Relaxed structures from a DFT study of an O vacancy near the interface of amorphous HfO2 on amorphous InGaZnO4

They can include metastable forms and reference structures, such as a clean host or a free molecule. Learned potentials proposed many of the starting structures, and made any amorphous part.

A reaction's end (Ga20H2Hf40In20O159Zn20, charge +2), relaxed in r2SCAN:
261
Lattice="11 0 0 0 11 0 0 0 26.3517" pbc="T T T"
O 6.108 8.385 0.145
In 1.749 9.351 0.281
O 5.275 0.063 0.369
O 4.365 5.745 0.433
H 8.011 1.901 0.697
Ga 0.824 4.427 0.685
O 3.48 8.317 0.668
Zn 5.133 2.03 0.908
O 10.301 5.64 0.926
O 0.181 8.016 1.112
In 9.669 2.337 1.201
O 7.864 10.264 1.286
Zn 6.891 7.372 1.614
O 7.183 5.375 1.743
In 4.881 9.626 1.837
In 9.719 9.554 1.88
O 0.777 10.32 1.915
In 1.832 1.11 1.952
O 3.525 2.275 2.032
O 0.646 2.924 1.995
O 1.811 5.439 1.97
In 3.666 6.622 2.228
Zn 7.357 0.807 2.286
O 8.685 7.57 2.29
Ga 8.977 5.629 2.361
O 6.151 2.285 2.537
Ga 0.69 6.883 2.497
O 5.363 7.794 2.805
O 3.304 10.614 2.783
O 9.274 1.044 2.94
O 9.201 3.817 2.856
Zn 2.989 3.862 2.887
Zn 6.262 4.138 3.016
O 2.063 7.928 3.082
O 5.969 10.771 3.408
O 4.552 4.92 3.478
Zn 4.501 1.2 3.55
Ga 1.822 9.722 3.587
O 10.487 6.098 3.673
In 0.13 3.996 3.87
O 10.236 9.315 3.938
O 1.265 0.658 4.123
Zn 8.445 2.502 4.239
O 7.708 6.031 4.513
O 2.029 4.069 4.565
In 9.113 7.671 4.614
In 10.258 0.31 4.706
In 5.785 7.225 4.787
Ga 6.867 10.393 4.939
O 6.851 3.326 5.016
O 3.675 6.839 4.958
O 7.284 8.657 5.111
O 3.833 1.85 5.283
O 10.245 2.72 5.261
O 8.225 0.654 5.383
O 2.239 9.528 5.408
In 3.693 4.818 5.572
Ga 7.314 4.872 5.901
In 2.147 0.692 6.079
Zn 5.478 2.186 6.095
Ga 3.031 8.047 6.14
O 5.679 5.635 6.319
O 5.962 0.12 6.378
O 9.924 7.556 6.549
O 0.069 10.722 6.557
O 4.785 8.467 6.754
Zn 0.405 8.8 6.895
Ga 10.668 3.1 7.022
Ga 7.753 0.973 7.2
O 8.377 4.904 7.403
O 1.843 7.477 7.4
O 0.106 4.819 7.47
Ga 4.897 10.136 7.52
O 1.057 1.959 7.594
O 3.31 4.53 7.588
O 6.496 2.286 7.717
Ga 9.773 6.132 7.654
O 3.177 10.769 7.734
O 9.236 2.182 7.82
Zn 5.586 6.966 7.765
Zn 1.777 5.65 8.12
O 8.505 10.596 8.148
In 10.453 0.414 8.479
O 7.24 7.245 8.712
O 0.612 9.543 8.895
In 7.819 3.491 8.95
O 5.784 10.417 9.081
Zn 2.034 2.284 9.189
Ga 4.213 4.534 9.285
O 4.54 6.438 9.288
In 7.588 9.168 9.296
Ga 2.398 10.012 9.27
O 10.276 6.707 9.383
Zn 5.512 1.405 9.474
O 3.949 2.679 9.559
O 6.112 4.463 10.043
O 3.665 8.903 9.981
O 2.419 5.407 10.122
Ga 10.912 8.361 10.148
O 2.163 0.476 10.302
O 7.208 1.947 10.272
O 10.137 0.946 10.439
O 9.042 3.982 10.597
In 6.349 6.577 10.581
Ga 3.176 7.149 10.565
O 9.278 9.049 10.652
Ga 9.643 5.706 10.814
O 1.347 2.767 10.958
O 1.424 7.901 11.109
O 6.49 8.752 11.112
Ga 4.937 9.85 11.094
O 5.074 0.677 11.333
In 8.344 0.632 11.354
Zn 0.675 0.57 11.598
In 3.395 1.836 11.59
Ga 1.713 4.419 11.646
Zn 6.774 3.315 11.715
O 8.187 6.428 11.655
O 0.011 5.215 11.928
O 4.56 6.734 11.91
O 3.493 3.906 12.157
In 9.883 3.212 12.437
In 8.572 8.429 12.585
O 0.265 9.91 12.574
O 4.213 9.393 12.752
O 7.931 2.15 12.884
Ga 4.481 5.2 12.893
Ga 1.053 8.29 12.983
O 8.084 10.494 13.027
O 10.74 1.514 13.201
O 6.209 4.513 13.166
O 2.601 0.964 13.3
O 10.385 7.453 13.382
Zn 5.496 8.205 13.43
O 2.011 6.631 13.451
O 1.143 3.869 13.593
Zn 7.772 5.787 13.737
O 7.198 7.611 13.872
Zn 10.216 10.679 13.94
O 9.374 4.575 13.995
Hf 0.218 5.688 14.135
Zn 3.262 10.277 14.12
Hf 1.391 2.068 14.443
Hf 7.408 0.955 14.6
O 4.264 5.462 14.725
O 1.847 8.801 14.726
O 5.637 2.227 15.028
Hf 2.998 7.07 15.249
O 4.704 8.17 15.286
Hf 5.692 4.199 15.379
O 8.927 10.844 15.402
O 0.629 0.268 15.514
O 8.41 2.334 15.716
O 7.342 5.203 15.738
O 6.051 10.799 15.672
O 2.858 2.568 15.8
O 1.657 5.59 15.844
O 0.069 2.752 15.93
O 10.206 5.985 15.926
O 3.295 10.686 16.029
Hf 9.197 4.231 16.192
Hf 4.484 1.215 16.453
Hf 9.971 1.109 16.576
Hf 5.862 8.999 16.694
Hf 1.306 9.692 16.664
O 7.551 8.028 16.869
O 2.431 7.808 17.109
O 10.822 8.221 17.136
O 5.35 4.26 17.313
Hf 1.743 3.316 17.421
Hf 0.62 6.377 17.445
O 10.882 4.306 17.65
O 10.424 10.549 17.835
O 5.134 7.359 17.881
O 5.801 1.455 17.968
O 8.322 4.538 17.983
Hf 6.771 6.029 18.092
Hf 9.032 8.72 18.088
O 3.419 2.231 18.209
O 9.294 1.921 18.305
O 2.192 10.205 18.341
O 5.056 9.9 18.414
O 2.126 5.068 18.549
O 0.985 1.958 18.634
O 7.908 10.339 18.551
Hf 3.594 8.435 18.921
Hf 5.142 3.198 19.095
O 8.159 7.118 19.126
Hf 9.841 3.709 19.287
O 10.625 6.073 19.337
Hf 6.243 0.255 19.639
Hf 9.604 0.354 19.647
Hf 2.503 0.822 19.609
O 1.693 7.672 19.586
O 5.891 5.203 19.69
O 9.937 8.889 20.029
O 6.784 2.464 20.059
O 4.491 1.274 20.319
Hf 1.399 5.654 20.355
O 0.464 0.098 20.61
O 8.696 4.756 20.562
O 4.237 7.53 20.603
O 2.962 9.863 20.558
O 9.665 2.133 20.74
O 4.063 3.849 20.738
O 0.422 3.959 20.75
Hf 0.911 9.035 20.848
O 7.985 0.159 20.898
Hf 9.28 6.698 20.861
O 5.827 9.87 21.276
O 2.205 1.924 21.35
Hf 7.448 3.558 21.577
Hf 4.643 5.708 21.558
O 0.166 7.086 21.719
O 7.746 7.74 21.717
Hf 0.322 2.132 21.868
O 2.517 5.943 21.994
Hf 4.107 9.205 22.217
Hf 7.665 9.623 22.191
Hf 4.011 2.338 22.259
O 6.483 5.196 22.28
O 2.02 8.718 22.568
O 6.06 2.445 22.749
O 4.033 0.216 22.803
O 9.631 9.755 22.79
O 8.96 5.771 22.869
O 8.611 2.929 23.103
O 5.045 7.395 23.056
O 4.099 4.286 23.194
Hf 1.49 6.976 23.427
O 0.549 0.771 23.511
O 0.33 3.33 23.504
Hf 7.198 6.71 23.524
O 7.17 8.825 24.017
O 3.153 2.096 24.231
Hf 9.659 4.394 24.238
Hf 7.104 2.204 24.429
Hf 10.439 10.312 24.439
O 6.19 0.352 24.491
O 3.968 9.291 24.496
O 0.051 6.027 24.582
O 2.926 6.379 24.698
Hf 4.109 0.273 24.817
O 8.582 0.613 24.849
O 5.826 5.849 24.859
O 0.629 8.646 24.891
Hf 1.146 2.072 25.025
Hf 3.958 4.394 25.158
O 8.377 6.433 25.291
Hf 4.539 7.445 25.316
O 8.067 3.763 25.358
H 9.282 0.957 25.481
O 5.461 2.979 25.609
Hf 7.178 9.981 25.735
O 9.233 9.161 25.792
O 10.652 3.404 25.917
Hf 10.099 7.244 25.875
O 2.195 3.742 25.965
O 2.378 0.377 26.076
O 10.772 0.825 26.055
Zn 6.955 5.063 26.227

A reaction's end (Ga20H2Hf40In20O159Zn20, charge +2), relaxed in r2SCAN:
261
Lattice="11 0 0 0 11 0 0 0 26.3517" pbc="T T T"
H 8.055 1.225 0.027
O 6.08 8.373 0.179
In 1.72 9.32 0.239
H 7.644 1.798 0.33
O 5.179 0.039 0.447
O 4.38 5.717 0.451
Ga 0.901 4.422 0.695
O 3.438 8.271 0.67
Zn 5.187 1.991 0.917
O 10.404 5.671 0.954
O 0.17 8.02 1.102
In 9.867 2.244 1.193
O 7.834 10.26 1.28
Zn 6.889 7.31 1.584
O 7.222 5.357 1.69
In 9.705 9.529 1.824
In 4.828 9.555 1.826
In 1.936 1.041 1.934
O 0.75 10.327 1.872
O 6.718 2.451 2.031
O 0.805 2.869 2.015
O 1.843 5.376 2.028
O 3.708 2.142 2.211
In 3.651 6.589 2.24
Ga 9.001 5.588 2.301
O 8.69 7.548 2.292
Zn 7.3 0.689 2.4
Ga 0.651 6.819 2.44
O 9.311 3.76 2.738
O 9.264 1.029 2.826
O 5.365 7.758 2.801
O 3.234 10.458 2.85
Zn 3.027 3.775 2.911
Zn 6.252 4.084 2.928
O 1.996 7.859 3.093
O 4.584 4.859 3.472
O 5.891 10.831 3.461
Ga 1.647 9.632 3.594
O 10.47 6.045 3.666
Zn 4.25 0.916 3.754
In 0.182 3.978 3.864
O 10.289 9.315 3.902
O 1.251 0.62 4.126
Zn 8.435 2.535 4.107
O 7.708 5.991 4.501
O 2.066 3.991 4.592
In 9.131 7.64 4.566
In 10.236 0.327 4.675
In 5.803 7.175 4.768
O 6.82 3.271 4.933
O 3.683 6.805 4.924
O 7.294 8.636 5.035
Ga 6.852 10.363 4.956
O 10.22 2.702 5.215
O 8.209 0.644 5.317
O 3.769 1.751 5.398
O 2.105 9.434 5.432
In 3.7 4.801 5.582
Ga 7.301 4.807 5.861
In 2.06 0.619 6.127
Zn 5.451 2.149 6.094
Ga 3.019 7.997 6.121
O 5.68 5.59 6.307
O 5.962 0.089 6.386
O 9.928 7.537 6.507
O 0.01 10.721 6.543
O 4.782 8.44 6.714
Zn 0.422 8.778 6.848
Ga 10.649 3.071 6.993
Ga 7.761 0.969 7.164
O 0.101 4.791 7.418
O 8.373 4.87 7.359
O 1.851 7.422 7.398
Ga 4.881 10.097 7.52
O 1.025 1.932 7.608
O 3.309 4.492 7.59
Ga 9.771 6.106 7.607
O 6.505 2.287 7.676
Zn 5.582 6.936 7.748
O 3.151 10.696 7.728
O 9.224 2.159 7.794
Zn 1.767 5.607 8.121
O 8.486 10.576 8.109
In 10.428 0.385 8.484
O 7.231 7.232 8.692
In 7.812 3.481 8.937
O 0.606 9.517 8.861
O 5.775 10.399 9.068
Zn 2.036 2.257 9.184
Ga 4.213 4.51 9.287
O 4.535 6.416 9.27
O 10.276 6.672 9.343
In 7.584 9.155 9.282
Ga 2.386 9.971 9.286
Zn 5.507 1.375 9.464
O 3.952 2.647 9.549
O 6.112 4.449 10.028
O 3.673 8.88 9.987
O 2.415 5.379 10.112
Ga 10.909 8.325 10.11
O 2.161 0.45 10.297
O 7.196 1.935 10.252
O 10.114 0.928 10.438
O 9.056 3.959 10.567
In 6.346 6.567 10.573
Ga 3.174 7.123 10.554
O 9.284 9.024 10.625
Ga 9.649 5.683 10.79
O 1.356 2.737 10.957
O 1.422 7.894 11.082
O 6.498 8.741 11.099
Ga 4.938 9.823 11.108
O 5.081 0.652 11.33
In 8.316 0.622 11.355
Zn 0.667 0.583 11.589
In 3.403 1.813 11.588
Ga 1.717 4.391 11.646
O 8.195 6.411 11.629
Zn 6.751 3.3 11.706
O 0.015 5.197 11.911
O 4.558 6.721 11.89
O 3.514 3.894 12.127
In 9.868 3.202 12.43
In 8.586 8.419 12.569
O 0.281 9.919 12.569
O 4.224 9.38 12.771
O 7.926 2.143 12.871
Ga 4.474 5.198 12.891
Ga 1.065 8.299 12.971
O 8.082 10.48 13.026
O 10.764 1.528 13.204
O 6.2 4.502 13.15
O 2.631 0.969 13.318
O 2.022 6.655 13.444
O 10.399 7.453 13.355
Zn 5.513 8.209 13.465
O 1.187 3.885 13.584
Zn 7.771 5.765 13.712
O 7.214 7.592 13.849
Zn 10.249 10.684 13.946
O 9.391 4.572 13.978
Hf 0.23 5.693 14.12
Zn 3.278 10.28 14.141
Hf 1.42 2.087 14.45
Hf 7.419 0.948 14.609
O 4.263 5.476 14.718
O 1.851 8.818 14.736
O 5.654 2.229 15.043
Hf 2.998 7.092 15.259
O 4.714 8.178 15.307
Hf 5.685 4.205 15.385
O 8.954 10.853 15.395
O 0.66 0.283 15.517
O 8.43 2.338 15.7
O 7.347 5.189 15.694
O 6.078 10.805 15.702
O 2.878 2.583 15.821
O 1.659 5.613 15.834
O 0.094 2.769 15.924
O 10.206 5.997 15.901
O 3.337 10.687 16.05
Hf 9.195 4.244 16.179
Hf 4.507 1.229 16.481
Hf 9.995 1.132 16.562
Hf 5.847 9.014 16.739
Hf 1.314 9.708 16.688
O 7.538 8.055 16.898
O 2.416 7.824 17.129
O 10.811 8.243 17.129
O 5.368 4.254 17.322
Hf 1.76 3.335 17.442
Hf 0.607 6.394 17.43
O 10.893 4.329 17.63
O 10.452 10.581 17.837
O 5.11 7.369 17.898
O 5.81 1.436 18.01
O 8.325 4.592 17.961
Hf 6.757 6.063 18.124
Hf 9.041 8.747 18.114
O 3.437 2.245 18.235
O 9.323 1.978 18.278
O 2.23 10.238 18.347
O 5.096 9.89 18.5
O 2.12 5.106 18.553
O 7.946 10.387 18.582
O 1.002 1.982 18.654
Hf 3.567 8.465 18.967
Hf 5.167 3.189 19.111
O 8.123 7.164 19.162
Hf 9.852 3.781 19.279
O 10.616 6.095 19.319
Hf 9.632 0.424 19.625
Hf 2.517 0.831 19.641
Hf 6.279 0.237 19.713
O 5.88 5.223 19.7
O 1.686 7.734 19.661
O 9.975 8.845 20.001
O 6.816 2.469 20.081
O 4.512 1.268 20.355
Hf 1.393 5.717 20.36
O 8.676 4.813 20.527
O 0.465 0.137 20.617
O 4.265 7.569 20.633
O 2.97 9.894 20.602
O 9.67 2.201 20.721
O 4.098 3.833 20.753
O 0.425 4.006 20.76
O 8.075 0.168 20.94
Hf 9.275 6.761 20.875
Hf 0.856 9.082 20.965
O 2.21 1.95 21.381
O 5.936 9.915 21.415
Hf 7.5 3.585 21.573
Hf 4.649 5.709 21.563
O 0.177 7.055 21.743
O 7.844 7.838 21.828
Hf 0.322 2.203 21.872
O 2.539 5.932 21.992
Hf 4.163 9.205 22.23
Hf 4.033 2.329 22.271
O 6.493 5.199 22.274
Hf 7.838 9.765 22.372
O 2.065 8.7 22.608
O 6.112 2.422 22.743
O 9.91 9.585 22.66
O 4.027 0.218 22.837
O 8.963 5.718 22.849
O 8.679 2.931 23.086
O 5.037 7.358 23.077
O 4.13 4.267 23.195
Hf 1.514 6.966 23.432
O 0.528 0.808 23.516
O 0.352 3.372 23.539
Hf 7.22 6.696 23.522
O 7.127 8.743 24.083
O 8.425 0.206 24.203
O 3.154 2.104 24.255
Hf 7.209 2.074 24.336
Hf 9.649 4.42 24.27
Hf 10.328 10.404 24.415
O 3.983 9.274 24.525
O 6.087 0.393 24.631
O 0.081 6.011 24.592
O 2.937 6.344 24.714
Hf 4.06 0.26 24.848
O 5.864 5.829 24.883
O 0.587 8.652 24.895
Hf 1.137 2.087 25.021
Hf 3.994 4.356 25.156
O 8.454 6.304 25.264
Hf 4.552 7.406 25.31
O 8.139 3.584 25.419
O 5.519 3.015 25.629
Hf 7.144 9.939 25.713
Hf 10.12 7.256 25.842
O 9.204 9.155 25.816
O 10.668 0.863 26.03
O 10.693 3.426 25.973
O 2.248 3.699 26.005
O 2.329 0.4 26.117
Zn 6.89 4.833 26.214

A reaction's end (Ga20H2Hf40In20O159Zn20, charge +2), relaxed in HSE06:
261
Lattice="11 0 0 0 11 0 0 0 26.3517" pbc="T T T"
H 8.364 3.747 0.032
Zn 6.372 4.872 0.049
H 8.154 1.602 0.19
O 6.078 8.382 0.17
In 1.721 9.307 0.266
O 4.408 5.601 0.426
O 5.168 0.048 0.479
O 3.436 8.227 0.634
Ga 0.753 4.335 0.707
O 10.312 5.605 0.852
Zn 5.173 1.992 0.979
In 9.749 1.985 1.098
O 0.17 7.958 1.137
O 7.838 10.15 1.317
Zn 6.897 7.342 1.607
O 7.181 5.351 1.723
In 4.818 9.53 1.816
In 1.887 1.011 1.936
In 9.7 9.454 1.888
O 0.731 10.277 1.881
O 0.677 2.781 1.953
O 1.798 5.338 1.965
O 3.615 2.138 2.199
In 3.638 6.55 2.174
Zn 7.274 0.668 2.293
O 6.558 2.414 2.256
Ga 8.991 5.538 2.259
O 8.688 7.497 2.312
Ga 0.671 6.78 2.484
O 9.252 3.709 2.701
O 5.324 7.72 2.782
O 3.217 10.438 2.816
O 9.24 0.937 2.869
Zn 2.985 3.774 2.91
Zn 6.244 4.12 3.059
O 2.025 7.828 3.078
O 5.875 10.786 3.434
O 4.517 4.881 3.476
O 10.45 5.979 3.623
Ga 1.671 9.606 3.595
Zn 4.256 0.913 3.714
In 0.11 3.882 3.814
O 10.266 9.248 3.936
O 1.221 0.578 4.122
Zn 8.374 2.486 4.073
O 7.653 5.97 4.536
O 1.991 4.007 4.562
In 9.084 7.585 4.571
In 10.208 0.274 4.682
In 5.757 7.159 4.762
Ga 6.828 10.346 4.934
O 6.807 3.27 4.995
O 3.656 6.819 4.967
O 7.251 8.611 5.005
O 10.187 2.667 5.214
O 8.186 0.609 5.331
O 3.753 1.708 5.382
O 2.094 9.422 5.426
In 3.613 4.83 5.575
Ga 7.257 4.808 5.914
In 2.042 0.598 6.111
Zn 5.434 2.127 6.096
Ga 3.001 8.008 6.159
O 5.63 5.59 6.311
O 5.944 0.07 6.373
O 9.9 7.483 6.495
O 10.988 10.696 6.543
O 4.753 8.447 6.739
Zn 0.377 8.751 6.841
Ga 10.629 3.04 6.981
Ga 7.738 0.947 7.162
O 0.065 4.755 7.441
O 8.328 4.867 7.406
O 1.811 7.414 7.399
Ga 4.861 10.106 7.52
O 1.004 1.905 7.592
O 3.276 4.496 7.577
Ga 9.749 6.074 7.619
O 6.485 2.25 7.7
O 3.123 10.681 7.718
O 9.202 2.144 7.798
Zn 5.552 6.938 7.75
Zn 1.731 5.598 8.128
O 8.461 10.565 8.122
In 10.398 0.363 8.474
O 7.185 7.259 8.71
O 0.58 9.509 8.864
In 7.797 3.451 8.952
O 5.752 10.398 9.066
Zn 2.025 2.24 9.167
Ga 4.192 4.516 9.275
O 4.505 6.41 9.274
In 7.554 9.165 9.301
Ga 2.357 9.972 9.281
O 10.239 6.654 9.352
Zn 5.495 1.378 9.473
O 3.932 2.665 9.543
O 6.1 4.46 10.018
O 3.637 8.884 9.997
O 2.388 5.388 10.117
Ga 10.886 8.309 10.101
O 2.144 0.454 10.284
O 7.176 1.938 10.287
O 10.093 0.905 10.421
O 9.004 3.954 10.616
In 6.319 6.576 10.566
Ga 3.153 7.125 10.557
O 9.265 9.004 10.624
Ga 9.61 5.679 10.805
O 1.355 2.737 10.948
O 1.395 7.899 11.079
O 6.469 8.755 11.104
Ga 4.906 9.83 11.105
O 5.03 0.657 11.315
In 8.325 0.665 11.383
Zn 0.649 0.609 11.576
In 3.378 1.832 11.575
Ga 1.696 4.39 11.635
O 8.16 6.42 11.63
Zn 6.76 3.342 11.709
O 10.992 5.194 11.91
O 4.54 6.721 11.881
O 3.489 3.905 12.135
In 9.849 3.236 12.476
In 8.578 8.441 12.561
O 0.287 9.954 12.581
O 4.212 9.398 12.775
O 7.923 2.17 12.898
Ga 4.451 5.208 12.89
Ga 1.05 8.33 12.961
O 8.107 10.509 13.034
O 10.765 1.57 13.209
O 6.176 4.523 13.163
O 2.633 1.014 13.322
O 10.387 7.479 13.336
O 2.007 6.703 13.447
Zn 5.515 8.245 13.465
O 1.176 3.918 13.591
Zn 7.746 5.802 13.709
O 7.219 7.638 13.844
O 9.385 4.612 13.989
Zn 10.251 10.725 13.953
Hf 0.229 5.73 14.11
Zn 3.268 10.32 14.135
Hf 1.425 2.122 14.456
Hf 7.429 0.988 14.636
O 4.249 5.511 14.714
O 1.843 8.856 14.743
O 5.664 2.27 15.085
Hf 2.991 7.139 15.253
O 4.715 8.209 15.308
Hf 5.672 4.248 15.393
O 8.96 10.902 15.414
O 0.656 0.318 15.529
O 8.45 2.376 15.721
O 7.339 5.221 15.679
O 6.082 10.851 15.72
O 2.88 2.612 15.838
O 1.653 5.668 15.822
O 0.117 2.794 15.943
O 10.208 6.038 15.893
O 3.348 10.729 16.052
Hf 9.186 4.296 16.173
Hf 4.517 1.264 16.511
Hf 10.006 1.173 16.581
Hf 5.835 9.054 16.742
Hf 1.326 9.741 16.689
O 7.531 8.113 16.915
O 2.413 7.865 17.129
O 10.813 8.287 17.132
O 5.39 4.309 17.336
Hf 0.601 6.428 17.413
Hf 1.759 3.364 17.453
O 10.887 4.366 17.625
O 8.319 4.648 17.945
O 5.105 7.427 17.898
O 10.446 10.625 17.859
O 5.835 1.487 18.04
Hf 6.747 6.119 18.132
Hf 9.049 8.799 18.119
O 3.459 2.286 18.247
O 9.338 2.022 18.309
O 2.242 10.276 18.35
O 2.11 5.152 18.536
O 5.099 9.941 18.503
O 7.962 10.439 18.612
O 1.024 2.015 18.672
Hf 3.558 8.516 18.975
Hf 5.198 3.234 19.126
O 8.126 7.214 19.162
Hf 9.836 3.833 19.276
O 10.613 6.128 19.312
Hf 9.626 0.478 19.645
Hf 2.533 0.867 19.647
Hf 6.289 0.272 19.73
O 5.838 5.309 19.692
O 1.686 7.779 19.673
O 9.986 8.873 19.996
O 6.814 2.524 20.16
Hf 1.396 5.764 20.343
O 4.528 1.29 20.37
O 8.626 4.84 20.488
O 0.462 0.192 20.619
O 4.268 7.62 20.631
O 2.969 9.94 20.61
O 0.428 4.045 20.728
O 9.632 2.276 20.782
O 4.131 3.849 20.757
Hf 9.28 6.775 20.847
O 8.084 0.206 20.962
Hf 0.836 9.126 20.982
O 2.244 1.984 21.39
O 5.965 9.942 21.429
Hf 4.681 5.737 21.542
Hf 7.581 3.582 21.662
O 0.191 7.068 21.741
O 7.893 7.858 21.845
Hf 0.352 2.252 21.852
O 2.563 5.948 21.963
Hf 4.183 9.239 22.216
Hf 4.078 2.34 22.269
O 6.513 5.202 22.272
Hf 7.872 9.793 22.385
O 2.076 8.727 22.604
O 9.964 9.59 22.623
O 6.154 2.436 22.842
O 8.986 5.651 22.773
O 4.05 0.258 22.866
O 5.028 7.386 23.048
O 4.134 4.272 23.173
O 8.66 2.959 23.285
Hf 1.558 6.982 23.395
O 0.517 0.845 23.47
O 0.376 3.414 23.511
Hf 7.261 6.714 23.507
O 7.127 8.764 24.079
O 8.439 0.166 24.179
O 3.188 2.156 24.305
Hf 9.718 4.518 24.261
Hf 10.354 10.402 24.399
Hf 7.194 2.086 24.474
O 4.019 9.293 24.498
O 0.147 6.028 24.562
O 6.116 0.416 24.696
O 2.964 6.317 24.703
Hf 4.079 0.265 24.88
O 5.911 5.932 24.859
O 0.626 8.658 24.907
Hf 1.112 2.067 25
Hf 3.841 4.312 25.1
O 8.56 6.404 25.124
Hf 4.579 7.434 25.245
O 8.014 3.863 25.5
O 5.484 3.069 25.695
Hf 7.21 9.941 25.724
Hf 10.177 7.286 25.819
O 9.247 9.166 25.806
O 10.569 3.323 25.918
O 10.805 0.749 25.985
O 2.114 3.711 25.973
O 2.37 0.364 26.124
